Relaxed structures from a DFT study of one CO2 molecule in borophosphosilicate glass with three B and two P to 14 Si (modelled as Si28B6P4O75)

They can include metastable forms, forms that only their symmetry keeps from distorting, and reference structures, such as a clean host or a free molecule. Many lattices were held, and may come from another functional. Learned potentials proposed many of the starting structures, and made any amorphous part.

A cell of the film with one added CO2 (6 B, 1 C, 77 O, 4 P and 28 Si atoms), relaxed in r2SCAN+rVV10:
116
Lattice="11.5217 0.0742 -0.0318 0.0749 11.6752 -0.374 -0.0308 -0.3733 11.58" pbc="T T T"
O 6.329 11.378 0.022
Si 8.466 8.141 0.165
O 3.926 10.399 0.241
Si 7.313 0.928 0.349
O 2.119 3.217 0.291
Si 3.622 3.821 0.378
O 3.653 5.456 0.392
O 9.126 9.592 0.351
Si 0.364 0.631 0.469
O 1.31 6.141 0.546
O 3.098 7.901 0.713
O 11.168 11.2 0.804
O 8.671 0.504 1.112
O 9.348 5.128 1.123
P 2.729 6.539 1.052
Si 5.128 11.087 1.056
O 6.647 2.177 1.166
Si 9.617 10.887 1.166
O 5.694 7.384 1.301
O 0.506 1.905 1.449
B 1.27 3.022 1.354
O 8.317 7.501 1.656
O 4.318 3.399 1.765
O 4.552 0.833 2.056
C 5.04 7.856 2.139
Si 5.355 2.237 2.15
O 1.227 3.958 2.335
Si 8.754 6.071 2.303
O 5.826 10.257 2.267
O 2.744 6.239 2.586
O 9.507 10.645 2.756
O 7.436 5.401 2.977
O 4.449 8.243 3.076
O 9.965 6.285 3.348
O 5.152 5.507 3.548
B 5.627 10.179 3.631
O 5.798 2.555 3.67
B 6.436 5.958 3.731
Si 1.441 3.831 3.93
Si 3.611 5.753 3.9
Si 10.287 10.924 4.138
O 11.453 0.242 4.233
O 4.498 10.735 4.154
O 1.488 2.268 4.259
O 2.9 4.387 4.354
O 6.587 9.613 4.413
O 6.668 7.017 4.539
O 0.295 4.699 4.652
O 10.897 9.554 4.743
Si 10.527 5.741 4.76
Si 0.989 1.017 5.122
O 3.354 6.828 5.12
O 6.865 1.001 5.205
P 5.81 2.177 5.178
Si 7.091 8.362 5.294
O 9.334 4.899 5.431
O 8.684 8.406 5.423
O 4.436 1.488 5.462
O 9.201 -0.105 5.598
O 2.239 0.098 5.557
O 10.939 7.042 5.642
Si 3.835 -0.024 5.698
Si 10.244 8.497 5.776
O 6.109 3.281 6.069
Si 8.189 0.991 6.201
O 8.837 2.453 6.188
O 0.236 1.622 6.413
O 5.149 5.819 6.635
P 3.939 6.631 6.566
Si 9.195 3.93 6.718
O 6.545 8.433 6.816
O 4.299 11.065 6.769
O 4.189 8.075 7.112
O 1.722 3.637 7.303
O 10.457 9.035 7.282
O 10.668 3.889 7.423
O 2.73 6.069 7.398
Si 0.374 2.794 7.501
O 7.643 0.513 7.622
B 5.514 8.143 7.641
O 8.186 4.66 7.717
Si 2.598 4.649 8.199
O 11.148 11.436 8.198
O 4.002 3.96 8.448
Si 10.346 10.024 8.531
Si 4.632 -0.224 8.662
O 4.69 1.389 8.675
O 6.149 10.817 8.659
O 9.548 1.759 8.876
O 0.514 1.973 8.937
O 8.815 10.403 8.896
O 5.662 7.986 8.973
Si 7.548 -0.164 9.074
O 6.426 3.331 9.125
Si 7.439 4.566 9.13
Si 4.907 2.882 9.21
P 10.808 1.146 9.274
O 3.612 10.875 9.315
O 6.732 5.969 9.493
O 1.889 4.944 9.617
B 6.53 7.286 9.77
O 11.157 9.373 9.758
O 0.537 7.148 9.991
B 0.735 8.496 10
O 1.977 9.014 10.189
O 8.508 4.252 10.297
O 7.537 0.83 10.365
Si 0.803 5.674 10.547
O 11.04 4.788 10.605
Si 2.848 10.306 10.615
O 10.918 0.865 10.785
O 4.456 2.872 10.764
O 7.105 7.934 10.832
O 9.384 6.722 10.939
Si 9.549 5.111 11.139
O 1.755 -0.219 11.509

A cell of the film with one added CO2 (6 B, 1 C, 77 O, 4 P and 28 Si atoms), relaxed in r2SCAN+rVV10:
116
Lattice="11.4951 -0.2187 0.25 -0.2227 11.9696 -0.2084 0.2532 -0.2089 11.893" pbc="T T T"
B 1.719 1.507 0.148
O 4.771 7.098 0.283
O 1.976 2.832 0.358
O 10.683 5.677 0.52
O 3.931 4.617 0.647
O 6.534 5.234 0.561
O 5.243 9.605 0.937
O 11.27 10.069 0.864
Si 5.06 5.709 1.048
O 1.027 0.767 1.069
O 4.57 1.402 1.127
O 8.602 3.656 1.159
Si 2.731 3.804 1.395
Si 0.611 11.31 1.574
O 2.031 10.696 2.033
O 1.727 4.817 2.129
O 6.373 11.593 2.307
B 4.437 2.038 2.351
Si 5.674 10.147 2.39
O 7.88 1.728 2.522
O 3.44 2.917 2.565
P 8.491 3.167 2.619
O 5.054 5.928 2.638
O 10.013 2.833 2.902
O 6.749 9.16 3.117
O 11.176 11.209 3.128
Si 6.697 0.976 3.349
O 5.334 1.82 3.343
O 4.355 10.366 3.269
Si 2.787 10.642 3.474
O 8.634 10.553 3.529
O 7.796 4.032 3.557
Si 1.474 5.408 3.605
O 1.941 6.955 3.614
B 7.976 9.351 3.708
O 0.578 2.379 3.907
O 11.386 5.163 4.137
Si 9.939 11.309 4.119
Si 5.153 6.324 4.197
P 10.634 2.277 4.269
O 2.767 0.115 4.388
O 2.234 9.419 4.373
O 9.84 0.95 4.534
O 4.301 7.691 4.457
O 8.545 8.372 4.47
O 6.66 6.566 4.642
Si 2.707 7.907 4.668
O 2.238 4.623 4.793
O 7.086 0.808 4.926
O 4.551 5.144 5.112
O 9.138 5.859 5.162
O 10.049 3.273 5.333
Si 8.051 7.029 5.256
Si 10.393 4.906 5.367
B 3.406 4.527 5.507
O 10.265 10.68 5.563
B 2.734 0.392 5.728
O 2.189 1.534 6.232
O 2.323 7.485 6.176
P 6.302 0.843 6.292
O 5.09 1.64 6.315
O 5.825 11.287 6.343
O 2.936 11.362 6.365
O 3.407 3.858 6.69
O 11.069 5.212 6.788
O 7.902 7.402 6.822
O 8.051 10.18 7.029
Si 9.582 10.726 7.023
O 7.386 1.268 7.331
Si 2.406 2.738 7.286
Si 6.496 10.329 7.474
O 0.963 3.427 7.591
O 5.603 9.004 7.597
O 9.811 0.321 7.686
B 2.587 11.375 7.676
Si 0.375 4.903 7.847
Si 2.161 7.381 7.775
O 10.445 9.788 8
O 1.278 11.153 8.009
O 1.55 5.951 8.176
O 1.127 8.535 8.227
Si 8.707 1.328 8.3
Si 7.756 6.838 8.318
O 9.16 2.854 8.378
O 8.39 5.364 8.366
O 3.601 7.552 8.485
Si 0.38 9.921 8.486
O 3.492 11.682 8.647
O 2.955 2.212 8.717
O 6.183 6.768 8.748
Si 5.109 7.992 8.784
O 6.423 11.032 8.911
Si 9.213 4.254 9.19
O 10.776 4.656 9.307
O 8.535 7.862 9.323
Si 3.464 1.069 9.722
O 8.394 0.809 9.807
O 0.071 10.097 10.078
Si 7.366 11.472 10.135
O 5.21 8.684 10.258
O 4.86 1.491 10.4
O 8.347 10.251 10.528
O 8.524 4.133 10.63
Si 8.545 8.65 10.736
O 2.374 0.712 10.876
O 1.486 5.204 11.14
O 0.928 8.028 11.298
O 9.956 8.431 11.518
P 11.459 8.895 11.542
O 6.656 -0.062 11.577
C 0.468 5.474 11.647
Si 5.763 1.284 11.711
O 7.37 8.046 11.657
Si 5.753 8.248 11.728
O 6.762 2.528 11.81
Si 7.699 3.811 11.952

A cell of the film with one added CO2 (6 B, 1 C, 77 O, 4 P and 28 Si atoms), relaxed in r2SCAN+rVV10:
116
Lattice="11.4951 -0.2187 0.25 -0.2227 11.9696 -0.2084 0.2532 -0.2089 11.893" pbc="T T T"
B 1.707 1.518 0.136
O 1.974 2.848 0.323
O 4.752 7.112 0.303
O 6.507 5.245 0.526
O 3.914 4.623 0.683
O 5.244 9.623 0.921
O 11.276 10.084 0.851
O 1.043 0.782 1.08
O 4.565 1.404 1.127
Si 5.046 5.718 1.057
O 8.578 3.692 1.164
Si 2.708 3.794 1.403
Si 0.616 11.316 1.568
O 2.031 10.689 2.027
O 1.699 4.801 2.127
O 6.368 11.6 2.305
B 4.413 2.026 2.355
Si 5.677 10.15 2.379
O 7.845 1.756 2.512
O 3.401 2.887 2.566
P 8.461 3.191 2.622
O 5.081 5.931 2.648
O 9.982 2.855 2.903
O 6.758 9.162 3.097
O 11.179 11.219 3.123
Si 6.679 0.984 3.347
O 4.357 10.349 3.261
O 5.305 1.811 3.351
Si 2.788 10.625 3.466
O 8.639 10.557 3.525
O 7.768 4.056 3.561
Si 1.471 5.402 3.599
O 1.957 6.943 3.598
B 7.982 9.354 3.695
O 0.561 2.396 3.883
Si 9.941 11.319 4.113
O 11.387 5.175 4.151
Si 5.162 6.323 4.21
P 10.619 2.29 4.26
O 2.771 0.096 4.383
O 2.235 9.406 4.371
O 9.829 0.959 4.52
O 4.304 7.685 4.469
O 8.553 8.37 4.451
O 6.662 6.573 4.674
Si 2.706 7.893 4.665
O 2.242 4.614 4.785
O 7.08 0.814 4.919
O 4.555 5.137 5.118
O 9.143 5.862 5.174
O 10.043 3.279 5.335
Si 8.064 7.04 5.26
Si 10.398 4.91 5.382
B 3.407 4.518 5.5
O 10.272 10.703 5.562
B 2.732 0.38 5.72
O 2.174 1.524 6.202
O 2.305 7.458 6.164
P 6.308 0.848 6.293
O 5.097 1.646 6.325
O 5.825 11.292 6.343
O 2.946 11.367 6.37
O 3.408 3.839 6.683
O 11.081 5.207 6.802
O 7.936 7.434 6.822
O 8.06 10.199 7.017
Si 9.594 10.739 7.025
O 7.409 1.254 7.317
Si 2.397 2.715 7.264
Si 6.509 10.337 7.471
O 0.964 3.41 7.585
O 5.623 9.007 7.591
O 9.826 0.329 7.708
B 2.59 11.346 7.678
Si 2.166 7.356 7.766
Si 0.386 4.888 7.858
O 10.449 9.779 7.988
O 1.284 11.109 8.003
O 1.578 5.92 8.184
O 1.118 8.495 8.223
Si 8.713 1.341 8.303
Si 7.792 6.869 8.316
O 9.161 2.868 8.374
O 8.454 5.412 8.376
O 3.616 7.555 8.448
Si 0.377 9.883 8.483
O 2.963 2.166 8.681
O 6.089 3.643 8.684
O 6.21 6.773 8.729
O 3.489 11.639 8.665
Si 5.121 7.991 8.769
O 6.437 11.03 8.913
C 5.153 4.191 9.121
Si 9.23 4.263 9.194
O 10.799 4.634 9.322
O 8.536 7.91 9.326
O 4.232 4.738 9.586
Si 3.446 1.037 9.716
O 8.391 0.825 9.811
O 0.069 10.046 10.074
Si 7.37 11.486 10.139
O 5.203 8.669 10.249
O 4.826 1.488 10.407
O 8.533 4.152 10.634
O 8.349 10.273 10.56
Si 8.542 8.67 10.754
O 2.338 0.711 10.86
O 0.898 7.979 11.349
O 6.647 -0.05 11.572
O 9.939 8.433 11.551
P 11.456 8.866 11.56
Si 5.75 1.291 11.707
O 7.359 8.045 11.653
Si 5.743 8.25 11.724
O 6.742 2.544 11.788
Si 7.684 3.823 11.937

A cell of the film with one added CO2 (6 B, 1 C, 77 O, 4 P and 28 Si atoms), relaxed in r2SCAN+rVV10:
116
Lattice="11.4951 -0.2187 0.25 -0.2227 11.9696 -0.2084 0.2532 -0.2089 11.893" pbc="T T T"
B 1.731 1.538 0.14
O 2.003 2.874 0.287
O 4.792 7.095 0.296
O 6.556 5.222 0.575
O 3.943 4.631 0.652
O 11.257 10.213 0.784
O 5.237 9.619 0.915
O 1.097 0.835 1.126
O 4.563 1.385 1.121
O 8.605 3.575 1.102
Si 5.085 5.707 1.062
Si 2.735 3.809 1.377
O 10.035 6.014 1.383
Si 0.613 11.356 1.57
C 10.414 6.937 1.989
O 1.998 10.667 2.031
O 1.723 4.812 2.108
B 4.423 2.028 2.339
O 6.347 11.602 2.306
Si 5.662 10.149 2.374
O 7.871 1.731 2.545
O 3.419 2.901 2.541
P 8.499 3.164 2.586
O 10.766 7.867 2.606
O 5.078 5.925 2.651
O 10.016 2.826 2.885
O 6.747 9.166 3.091
O 11.157 11.251 3.11
O 4.336 10.34 3.248
O 5.317 1.828 3.339
Si 6.679 0.98 3.352
O 7.823 4.086 3.483
Si 2.769 10.612 3.463
O 8.617 10.577 3.521
Si 1.501 5.389 3.593
O 1.996 6.925 3.601
B 7.96 9.375 3.706
O 0.569 2.396 3.923
O 11.412 5.174 4.13
Si 9.926 11.327 4.109
Si 5.171 6.316 4.213
P 10.624 2.291 4.268
O 2.755 0.089 4.371
O 2.237 9.393 4.381
O 9.827 0.968 4.547
O 4.327 7.687 4.478
O 8.511 8.41 4.495
O 6.677 6.551 4.667
Si 2.727 7.885 4.67
O 2.256 4.589 4.775
O 7.07 0.807 4.926
O 4.56 5.134 5.121
O 9.178 5.909 5.136
O 10.03 3.304 5.312
Si 8.06 7.05 5.269
Si 10.409 4.928 5.357
B 3.416 4.506 5.503
O 10.255 10.685 5.547
B 2.736 0.375 5.709
O 2.187 1.515 6.205
O 2.331 7.439 6.169
P 6.3 0.836 6.299
O 5.093 1.639 6.337
O 5.819 11.279 6.34
O 2.963 11.36 6.351
O 3.408 3.836 6.686
O 11.09 5.215 6.781
O 7.926 7.406 6.838
O 8.045 10.176 7.025
Si 9.581 10.706 7.011
O 7.399 1.248 7.326
Si 2.401 2.711 7.266
Si 6.492 10.322 7.472
O 0.955 3.398 7.561
O 5.606 8.991 7.594
O 9.822 0.293 7.704
B 2.581 11.335 7.651
Si 0.382 4.877 7.838
Si 2.175 7.33 7.767
O 1.269 11.078 7.939
O 10.439 9.731 7.958
O 1.584 5.894 8.182
O 1.119 8.463 8.219
Si 8.718 1.312 8.298
Si 7.78 6.83 8.328
O 9.169 2.839 8.365
O 8.415 5.357 8.353
Si 0.373 9.855 8.442
O 3.615 7.521 8.476
O 2.938 2.173 8.697
O 6.204 6.757 8.75
O 3.453 11.634 8.655
Si 5.12 7.973 8.778
O 6.413 11.028 8.907
Si 9.227 4.238 9.18
O 10.789 4.632 9.298
O 8.557 7.845 9.343
Si 3.434 1.033 9.711
O 8.389 0.809 9.806
O 0.072 10.045 10.029
Si 7.36 11.472 10.127
O 5.21 8.665 10.251
O 4.831 1.448 10.389
O 8.345 10.251 10.511
O 8.512 4.126 10.609
Si 8.55 8.656 10.742
O 2.337 0.704 10.87
O 0.9 8.048 11.419
O 6.656 -0.064 11.574
O 9.949 8.468 11.554
P 11.458 8.931 11.555
Si 5.744 1.271 11.696
O 7.375 8.052 11.662
Si 5.757 8.247 11.724
O 6.718 2.536 11.772
Si 7.692 3.79 11.93

A cell of the film with one added CO2 (6 B, 1 C, 77 O, 4 P and 28 Si atoms), relaxed in r2SCAN+rVV10:
116
Lattice="11.4951 -0.2187 0.25 -0.2227 11.9696 -0.2084 0.2532 -0.2089 11.893" pbc="T T T"
B 1.732 1.523 0.129
O 1.97 2.855 0.334
O 4.75 7.11 0.297
O 6.512 5.231 0.535
O 9.547 0.592 0.559
O 3.914 4.63 0.648
O 5.252 9.621 0.928
O 11.295 10.057 0.872
O 1.022 0.781 1.041
Si 5.05 5.715 1.048
O 4.578 1.425 1.121
O 8.608 3.699 1.169
Si 2.715 3.811 1.394
Si 0.613 11.326 1.566
O 2.042 10.735 2.03
O 1.713 4.827 2.117
O 6.383 11.613 2.304
B 4.414 2.036 2.352
Si 5.683 10.165 2.382
O 7.817 1.804 2.545
O 3.413 2.911 2.558
P 8.473 3.216 2.635
O 5.076 5.923 2.638
O 9.987 2.843 2.911
O 6.752 9.173 3.11
O 11.176 11.238 3.119
O 4.362 10.382 3.26
Si 6.669 0.993 3.357
O 5.281 1.796 3.365
O 8.638 10.559 3.526
Si 2.793 10.652 3.47
O 7.807 4.117 3.559
Si 1.461 5.416 3.592
O 1.927 6.961 3.611
B 7.974 9.362 3.711
O 0.561 2.388 3.902
O 11.373 5.167 4.125
Si 9.939 11.321 4.113
Si 5.153 6.326 4.198
P 10.618 2.288 4.275
O 2.772 0.112 4.408
O 4.294 7.69 4.444
O 2.236 9.421 4.353
O 9.826 0.959 4.539
O 8.533 8.386 4.484
O 6.651 6.579 4.67
Si 2.701 7.91 4.661
O 2.227 4.628 4.778
O 7.074 0.824 4.928
O 4.542 5.141 5.101
O 9.143 5.879 5.172
O 10.04 3.287 5.34
Si 8.048 7.042 5.273
Si 10.393 4.921 5.368
B 3.395 4.522 5.489
O 10.268 10.689 5.556
B 2.729 0.365 5.752
O 2.322 7.492 6.173
P 6.304 0.827 6.302
O 2.186 1.502 6.268
O 5.843 11.263 6.322
O 5.087 1.614 6.355
O 2.907 11.316 6.378
O 3.402 3.841 6.665
O 11.088 5.23 6.779
O 7.914 7.405 6.842
O 8.068 10.175 7.047
Si 9.601 10.719 7.024
O 7.4 1.241 7.332
Si 2.402 2.735 7.285
Si 6.506 10.315 7.468
O 0.957 3.425 7.569
O 5.62 8.984 7.591
O 9.832 0.311 7.702
B 2.596 11.369 7.699
Si 0.381 4.903 7.839
Si 2.174 7.368 7.772
O 10.476 9.776 7.984
O 1.306 11.135 8.088
O 1.574 5.932 8.176
O 1.143 8.515 8.244
Si 8.717 1.308 8.307
Si 7.774 6.819 8.33
O 9.159 2.834 8.397
O 8.393 5.338 8.357
O 3.619 7.533 8.474
Si 0.39 9.896 8.507
O 3.527 11.73 8.626
O 2.956 2.253 8.731
O 6.201 6.759 8.765
Si 5.123 7.979 8.783
O 6.398 11.03 8.896
Si 9.23 4.242 9.192
O 10.785 4.657 9.294
O 8.569 7.817 9.349
Si 3.49 1.104 9.714
O 8.387 0.775 9.808
O 0.041 10.049 10.093
Si 7.339 11.445 10.129
O 5.208 8.68 10.255
O 4.883 1.538 10.392
O 8.31 10.212 10.504
O 8.544 4.144 10.638
Si 8.539 8.624 10.752
O 2.422 0.715 10.88
O 11.008 1.738 10.978
O 0.882 7.964 11.33
O 6.627 -0.078 11.565
O 9.927 8.434 11.579
P 11.446 8.855 11.572
C 10.403 1.062 11.715
Si 5.773 1.292 11.706
O 7.355 8.017 11.66
Si 5.745 8.249 11.729
O 6.807 2.508 11.814
Si 7.702 3.82 11.948

A cell of the film with one added CO2 (6 B, 1 C, 77 O, 4 P and 28 Si atoms), relaxed in r2SCAN+rVV10:
116
Lattice="11.4951 -0.2187 0.25 -0.2227 11.9696 -0.2084 0.2532 -0.2089 11.893" pbc="T T T"
B 1.691 1.625 0.127
O 1.957 2.962 0.274
O 4.743 7.178 0.28
O 3.897 4.715 0.644
O 6.507 5.305 0.552
O 11.217 10.298 0.774
O 5.193 9.699 0.9
Si 5.04 5.792 1.047
O 1.053 0.922 1.109
O 4.516 1.469 1.103
O 8.567 3.687 1.11
Si 2.689 3.892 1.367
O 9.888 6.207 1.56
Si 0.571 11.445 1.558
O 1.957 10.759 2.021
O 1.678 4.894 2.101
C 10.352 7.121 2.119
B 4.381 2.111 2.322
O 6.307 11.687 2.278
Si 5.62 10.236 2.356
O 7.838 1.814 2.523
O 3.374 2.98 2.53
P 8.454 3.252 2.586
O 5.043 6.014 2.637
O 10.789 8.046 2.686
O 9.973 2.92 2.886
O 6.704 9.256 3.079
O 11.113 11.346 3.095
O 4.297 10.432 3.233
Si 6.642 1.064 3.327
O 5.282 1.914 3.316
O 7.764 4.151 3.495
Si 2.729 10.7 3.451
O 8.574 10.667 3.513
Si 1.463 5.472 3.586
O 1.961 7.008 3.587
B 7.915 9.466 3.697
O 0.527 2.486 3.918
O 11.375 5.264 4.129
Si 9.885 11.416 4.099
Si 5.131 6.402 4.199
P 10.583 2.381 4.266
O 2.717 0.174 4.364
O 2.2 9.478 4.366
O 9.787 1.057 4.544
O 4.289 7.773 4.466
O 8.465 8.5 4.487
O 6.635 6.638 4.66
Si 2.688 7.971 4.657
O 2.218 4.673 4.768
O 7.029 0.884 4.901
O 4.521 5.218 5.105
O 9.138 5.998 5.114
O 9.991 3.393 5.312
Si 8.019 7.137 5.26
Si 10.367 5.018 5.351
B 3.38 4.589 5.491
O 10.218 10.769 5.533
B 2.696 0.455 5.703
O 2.149 1.596 6.202
O 2.289 7.524 6.155
P 6.263 0.908 6.275
O 5.053 1.707 6.318
O 5.787 11.348 6.313
O 2.913 11.434 6.343
O 3.376 3.918 6.673
O 11.039 5.313 6.777
O 7.895 7.484 6.83
O 8.012 10.252 7.016
Si 9.547 10.785 6.999
O 7.364 1.32 7.3
Si 2.361 2.801 7.253
O 0.914 3.491 7.536
Si 6.456 10.396 7.452
O 5.573 9.064 7.575
B 2.544 11.427 7.648
O 9.786 0.371 7.696
Si 0.339 4.965 7.826
Si 2.14 7.415 7.754
O 10.412 9.81 7.938
O 1.236 11.174 7.955
O 1.539 5.984 8.172
O 1.097 8.557 8.212
Si 8.676 1.388 8.282
O 8.376 5.431 8.344
Si 7.746 6.907 8.32
O 9.126 2.915 8.354
Si 0.34 9.942 8.436
O 3.583 7.593 8.457
O 3.427 11.741 8.638
O 2.892 2.275 8.691
O 6.171 6.836 8.741
Si 5.086 8.05 8.762
O 6.366 11.108 8.884
Si 9.187 4.312 9.171
O 10.75 4.705 9.289
O 8.526 7.919 9.337
Si 3.399 1.134 9.7
O 8.339 0.886 9.789
Si 7.309 11.548 10.108
O 5.171 8.748 10.234
O 11.516 9.904 10.27
O 4.795 1.559 10.376
O 8.292 10.327 10.494
O 8.476 4.199 10.601
Si 8.507 8.735 10.734
O 2.306 0.792 10.859
O 0.85 8.126 11.412
P 11.411 9.013 11.549
O 6.6 0.013 11.55
O 7.329 8.129 11.65
O 9.9 8.556 11.556
Si 5.704 1.357 11.683
Si 5.713 8.328 11.709
O 6.694 2.609 11.78
Si 7.655 3.874 11.925

A cell of the film with one added CO2 (6 B, 1 C, 77 O, 4 P and 28 Si atoms), relaxed in r2SCAN+rVV10:
116
Lattice="11.4951 -0.2187 0.25 -0.2227 11.9696 -0.2084 0.2532 -0.2089 11.893" pbc="T T T"
Si 7.42 3.945 0.101
B 1.708 1.437 0.174
O 4.723 7.025 0.337
O 1.944 2.769 0.381
O 9.522 0.506 0.596
O 6.486 5.148 0.583
O 3.887 4.545 0.693
O 11.277 9.963 0.919
O 5.222 9.534 0.977
O 1 0.691 1.085
Si 5.022 5.632 1.092
O 4.547 1.337 1.163
O 8.58 3.616 1.215
Si 2.689 3.726 1.44
Si 0.592 11.237 1.61
O 2.021 10.648 2.075
O 1.688 4.743 2.163
O 6.361 11.526 2.346
B 4.387 1.949 2.395
Si 5.658 10.079 2.428
O 7.791 1.718 2.588
O 3.389 2.827 2.603
P 8.446 3.13 2.68
O 5.046 5.843 2.682
O 9.961 2.758 2.954
O 6.727 9.087 3.156
O 11.154 11.15 3.163
O 4.34 10.301 3.31
Si 6.644 0.905 3.4
O 5.255 1.706 3.406
Si 2.77 10.569 3.517
O 7.78 4.029 3.606
Si 1.434 5.332 3.638
O 8.615 10.473 3.569
O 1.9 6.878 3.657
B 7.95 9.276 3.755
O 0.536 2.305 3.945
O 11.346 5.082 4.17
Si 5.126 6.243 4.242
Si 9.916 11.234 4.156
P 10.593 2.203 4.318
O 2.212 9.338 4.4
O 2.745 0.031 4.451
O 4.268 7.607 4.49
O 8.509 8.3 4.529
O 9.802 0.873 4.58
O 6.626 6.495 4.712
Si 2.675 7.826 4.707
O 2.202 4.545 4.824
O 7.048 0.738 4.972
O 4.517 5.058 5.145
O 9.115 5.793 5.217
Si 8.022 6.956 5.317
O 10.014 3.2 5.383
Si 10.365 4.834 5.413
B 3.37 4.441 5.535
O 10.243 10.604 5.601
B 2.701 0.287 5.794
O 2.295 7.407 6.218
P 6.274 0.743 6.343
O 2.159 1.426 6.307
O 5.056 1.529 6.392
O 2.877 11.239 6.422
O 5.813 11.179 6.366
O 3.377 3.763 6.712
O 11.059 5.144 6.824
O 7.885 7.321 6.886
O 8.04 10.092 7.089
Si 9.572 10.637 7.067
Si 2.377 2.655 7.33
O 7.367 1.16 7.376
Si 6.478 10.232 7.512
O 0.932 3.345 7.617
O 5.593 8.902 7.638
O 9.8 0.231 7.739
B 2.566 11.29 7.743
Si 2.146 7.289 7.818
Si 0.353 4.821 7.886
O 10.446 9.698 8.032
O 1.275 11.062 8.131
O 1.541 5.855 8.223
Si 8.686 1.227 8.348
O 1.119 8.442 8.285
O 9.129 2.753 8.438
O 8.364 5.255 8.403
Si 7.745 6.736 8.375
O 3.591 7.45 8.52
Si 0.362 9.819 8.552
O 3.499 11.642 8.671
O 2.932 2.166 8.773
O 6.173 6.677 8.811
Si 5.095 7.898 8.829
O 6.374 10.95 8.94
Si 9.2 4.159 9.236
O 10.755 4.573 9.34
O 8.541 7.735 9.393
Si 3.465 1.018 9.757
O 8.363 0.695 9.851
Si 7.315 11.364 10.173
O 5.18 8.599 10.3
O 4.859 1.452 10.434
O 11.512 9.752 10.389
O 8.285 10.131 10.546
O 8.512 4.058 10.682
Si 8.512 8.542 10.795
O 2.396 0.632 10.922
O 10.978 1.714 11.069
O 0.852 7.874 11.36
O 6.603 -0.161 11.609
O 9.9 8.354 11.622
P 11.42 8.77 11.612
O 7.328 7.936 11.705
C 10.376 1.006 11.779
Si 5.746 1.207 11.751
Si 5.717 8.166 11.774
O 6.777 2.424 11.865

A cell of the film with one added CO2 (6 B, 1 C, 77 O, 4 P and 28 Si atoms), relaxed in r2SCAN+rVV10:
116
Lattice="11.787 -0.1262 0.1582 -0.1263 11.8653 0.0899 0.1592 0.0905 11.5547" pbc="T T T"
Si 10.953 9.644 0.247
Si 3.921 11.683 0.228
O 10.191 5.737 0.492
O 9.72 10.646 0.483
O 4.917 1.083 0.629
Si 5.146 2.659 0.592
O 8.351 0.898 0.821
O 1.63 3.537 0.907
O 8.439 3.246 1.225
Si 5.62 7.267 1.327
O 3.767 10.652 1.454
O 4.581 8.439 1.642
O 11.284 8.837 1.59
B 8.613 1.937 1.656
O 4.993 5.838 1.828
O 0.038 0.187 1.871
O 5.409 3.384 2.049
O 7.048 7.588 1.98
B 4.135 9.594 2.218
P 2.24 3.189 2.316
O 2.945 1.922 2.396
O 3.183 4.444 2.627
P 4.776 4.626 2.784
B 8.1 7.338 2.799
O 8.976 1.746 2.938
B 11.519 8.809 2.907
O 8.503 6.065 3.033
O 1.055 3.37 3.288
O 0.098 7.758 3.309
O 8.76 8.394 3.405
P 11.684 11.48 3.505
O 10.465 4.388 3.637
O 4.01 9.681 3.585
O 8.352 11.017 3.586
O 11.438 9.935 3.731
Si 9.105 0.551 4.012
O 1.209 11.867 4.137
O 5.215 4.803 4.151
Si 9.33 5.394 4.245
O 6.488 9.217 4.219
O 10.698 0.28 4.312
Si 0.065 4.222 4.262
Si 8.056 9.576 4.264
O 0.766 5.629 4.683
Si 5.037 9.544 4.825
Si 11.729 6.915 4.907
O 10.169 6.499 5.112
O 8.302 4.613 5.194
O 8.384 1.049 5.337
Si 1.772 0.055 5.622
O 3.261 0.665 5.718
O 11.496 3.198 5.71
O 5.159 10.907 5.659
O 8.56 9.671 5.801
O 0.44 8.028 5.899
O 4.605 8.391 5.859
O 5.837 1.487 6.119
Si 4.721 0.34 6.335
O 1.541 10.428 6.314
O 0.748 1.039 6.36
Si 7.405 1.442 6.554
Si 7.824 4.432 6.723
Si 0.415 2.558 6.784
O 6.34 5.037 6.921
Si 1.182 8.99 6.959
B 8.537 9.058 7.029
O 7.838 2.875 7.113
O 1.794 3.332 7.104
O 8.566 7.704 7.126
Si 4.132 8.204 7.394
O 2.529 8.252 7.425
O 7.596 0.317 7.69
O 8.849 5.196 7.703
O 4.574 0.067 7.923
O 4.641 6.791 7.919
O 4.053 4.231 8.006
Si 5.245 5.312 8.056
O 0.201 9.138 8.237
O 8.493 9.787 8.178
O 10.21 -0.015 8.305
O 11.262 2.371 8.258
Si 2.48 4.092 8.327
Si 8.984 6.669 8.314
O 4.717 9.352 8.387
O 1.796 5.563 8.557
Si 8.555 11.34 8.618
O 10.511 6.862 8.784
Si 4.17 10.723 9.052
O 0.86 0.612 9.233
Si 11.138 1.025 9.157
O 2.561 10.602 9.269
O 5.942 5.238 9.521
Si 11.492 7.924 9.496
O 7.999 6.894 9.585
O 2.263 3.277 9.732
B 1.732 6.163 9.791
O 0.968 7.266 9.999
O 8.869 3.573 10.225
Si 1.615 11.501 10.247
O 8.199 11.5 10.19
Si 6.859 6.176 10.452
O 4.818 11.052 10.505
O 10.445 1.146 10.614
O 10.673 8.672 10.659
O 11.594 4.316 10.771
O 2.447 5.624 10.855
Si 2.649 4.027 11.114
O 0.673 10.544 11.108
O 2.758 0.421 11.158
Si 9.323 0.159 11.265
O 6.673 2.899 11.275
O 5.979 7.242 11.281
O 4.175 3.642 11.442
P 7.99 3.727 11.372
C 10.957 5.062 11.409
O 7.506 5.199 11.618
